Relaxed surfaces of Sc3SnB (Pm-3m)

Miller indices refer to the conventional cell with roughly a = 4.6 Å. A slab's termination, or an adsorbate's site, needn't be the most stable one. Unless it was free, the lattice is the bulk crystal's, which may come from another functional.

A (100) slab (3 B, 9 Sc and 3 Sn atoms), relaxed in PBEsol with the first 5 atoms held:
15
Lattice="4.6021 0 0 0 4.6021 0 0 0 26.4053" pbc="T T F"
Sc 2.301 0 12.052
Sc 0 2.301 12.052
B 2.301 2.301 12.052
Sn 0 0 14.353
Sc 2.301 2.301 14.353
B 2.301 2.301 7.43
Sc 2.301 0 7.539
Sc 0 2.301 7.539
Sn 0 0 9.735
Sc 2.301 2.301 9.741
Sc 2.301 0 16.671
Sc 0 2.301 16.671
B 2.301 2.301 16.677
Sn 0 0 18.718
Sc 2.301 2.301 18.947

A (110) slab (5 B, 15 Sc and 5 Sn atoms), relaxed in PBEsol:
25
Lattice="4.6021 0 0 0 6.5084 0 0 0 31.171" pbc="T T F"
Sc 2.301 2.065 7.866
B 2.301 0.119 8.929
Sc 0 6.47 9.065
Sn 0 3.142 9.308
Sc 2.301 4.758 10.557
Sc 2.301 1.47 10.806
B 2.301 3.242 12.33
Sn 0 6.452 12.337
Sc 0 3.205 12.379
Sc 2.301 4.888 13.919
Sc 2.301 1.634 13.987
Sn 0 3.248 15.586
Sc 0 6.484 15.586
B 2.301 6.489 15.586
Sc 2.301 1.634 17.184
Sc 2.301 4.888 17.252
Sc 0 3.205 18.792
B 2.301 3.242 18.841
Sn 0 6.452 18.834
Sc 2.301 1.47 20.365
Sc 2.301 4.758 20.614
Sn 0 3.142 21.863
Sc 0 6.47 22.106
B 2.301 0.119 22.242
Sc 2.301 2.065 23.305

A (310) slab (14 B, 42 Sc and 14 Sn atoms), relaxed in PBEsol:
70
Lattice="9.2043 0 0 0 14.5532 0 0 0 25.0873" pbc="T T F"
Sc 2.301 11.672 7.614
Sc 2.301 5.247 7.784
B 2.301 3.06 8.1
B 6.903 2.857 8.179
Sc 4.642 3.113 8.255
Sc 9.164 3.113 8.255
Sn 0.03 10.116 8.475
Sn 4.572 10.116 8.475
Sc 2.301 0.833 8.967
Sc 6.903 0.815 9.019
Sc 6.903 8.008 8.962
Sc 2.301 8.142 9.004
B 2.301 13.099 9.416
Sc 4.617 13 9.612
Sc 9.189 13 9.612
B 6.903 13.149 9.577
Sn 0.074 5.876 9.748
Sn 4.528 5.876 9.748
Sc 6.903 3.845 10.23
Sc 6.903 10.897 10.231
Sc 2.301 3.665 10.396
Sc 2.301 10.906 10.495
Sn 0.016 1.461 11.008
Sn 4.586 1.461 11.008
B 6.903 8.734 11.117
B 2.301 8.717 11.173
Sc 4.604 8.727 11.161
Sc 9.202 8.727 11.161
Sc 6.903 13.791 11.737
Sc 2.301 13.8 11.77
Sc 2.301 6.556 11.942
Sc 6.903 6.582 11.854
Sc 0 4.366 12.544
Sc 4.602 4.366 12.544
B 6.903 4.375 12.511
Sn 0 11.643 12.544
Sn 4.602 11.643 12.544
B 2.301 4.357 12.577
Sc 6.903 2.176 13.145
Sc 2.301 2.15 13.233
Sc 2.301 9.495 13.35
Sc 6.903 9.485 13.318
Sc 0.002 0.005 13.926
Sc 4.6 0.005 13.926
B 6.903 0.015 13.914
B 2.301 14.551 13.971
Sn 4.618 7.271 14.079
Sn 9.189 7.271 14.079
Sc 6.903 12.379 14.592
Sc 6.903 5.067 14.691
Sc 2.301 4.887 14.858
Sc 2.301 12.388 14.856
Sn 4.677 2.856 15.339
Sn 9.13 2.856 15.339
B 2.301 10.136 15.51
Sc 0.015 10.285 15.475
Sc 4.587 10.285 15.475
B 6.903 10.186 15.672
Sc 6.903 0.59 16.084
Sc 2.301 0.724 16.125
Sc 2.301 7.916 16.068
Sc 6.903 7.899 16.12
Sn 4.632 13.169 16.612
Sn 9.174 13.169 16.612
Sc 0.04 5.619 16.832
Sc 4.562 5.619 16.832
B 2.301 5.875 16.908
B 6.903 5.672 16.988
Sc 6.903 3.485 17.303
Sc 6.903 11.614 17.474

A (210) slab (6 B, 18 Sc and 6 Sn atoms), relaxed in PBEsol with the first 10 atoms held:
30
Lattice="4.6021 0 0 0 10.2907 0 0 0 26.2198" pbc="T T F"
Sc 2.301 0 11.566
Sc 0 5.145 11.566
B 2.301 5.145 11.566
Sc 2.301 3.087 12.595
Sn 0 8.233 12.595
Sc 0 1.029 13.624
B 2.301 1.029 13.624
Sc 2.301 6.174 13.624
Sn 0 4.116 14.653
Sc 2.301 9.262 14.653
B 2.301 3.074 7.447
Sc 0 3.301 7.472
Sc 2.301 7.765 7.668
Sc 2.301 1.157 8.565
Sn 0 6.226 8.685
B 2.301 9.24 9.333
Sc 2.301 4.272 9.409
Sc 0 9.221 9.564
Sn 0 2.06 10.505
Sc 2.301 7.245 10.644
Sc 0 7.217 15.633
Sc 2.301 2.124 15.666
B 2.301 7.206 15.675
Sn 0 0.012 16.682
Sc 2.301 5.153 16.838
Sc 0 3.132 17.72
Sc 2.301 8.098 17.747
B 2.301 2.922 17.812
Sn 0 6.191 18.422
Sc 2.301 0.909 18.522
